Relaxed crystal structures

In4Te (I4/m), relaxed in r2SCAN+rVV10:
{"group": "I4/m", "cell": {"a": 8.416, "c": 3.878}, "sites": [["In", "8h", 0.2083, 0.403, 0], ["Te", "2a", 0, 0, 0]]}

Ga4Se (I4/m), relaxed in r2SCAN+rVV10:
{"group": "I4/m", "cell": {"a": 7.454, "c": 3.426}, "sites": [["Ga", "8h", 0.2087, 0.405, 0], ["Se", "2a", 0, 0, 0]]}

In4S (I4/m), relaxed in r2SCAN+rVV10:
{"group": "I4/m", "cell": {"a": 8.122, "c": 3.673}, "sites": [["In", "8h", 0.2238, 0.4189, 0], ["S", "2a", 0, 0, 0]]}

Ga4Te (I4/m), relaxed in r2SCAN+rVV10:
{"group": "I4/m", "cell": {"a": 7.609, "c": 3.628}, "sites": [["Ga", "8h", 0.1947, 0.3947, 0], ["Te", "2a", 0, 0, 0]]}

Ga4Te (I4/m), relaxed in PBEsol:
{"group": "I4/m", "cell": {"a": 7.558, "c": 3.616}, "sites": [["Ga", "8h", 0.1936, 0.394, 0], ["Te", "2a", 0, 0, 0]]}

Ga4S (I4/m), relaxed in r2SCAN+rVV10:
{"group": "I4/m", "cell": {"a": 7.343, "c": 3.298}, "sites": [["Ga", "8h", 0.2157, 0.4139, 0], ["S", "2a", 0, 0, 0]]}
